Relaxed crystal structures

KLiPt (P4/nmm), relaxed in r2SCAN:
{"group": "P4/nmm", "origin": 2, "cell": {"a": 4.45, "c": 7.073}, "sites": [["Li", "2a", 0.75, 0.25, 0], ["K", "2c", 0.25, 0.25, 0.6618], ["Pt", "2c", 0.25, 0.25, 0.1821]]}
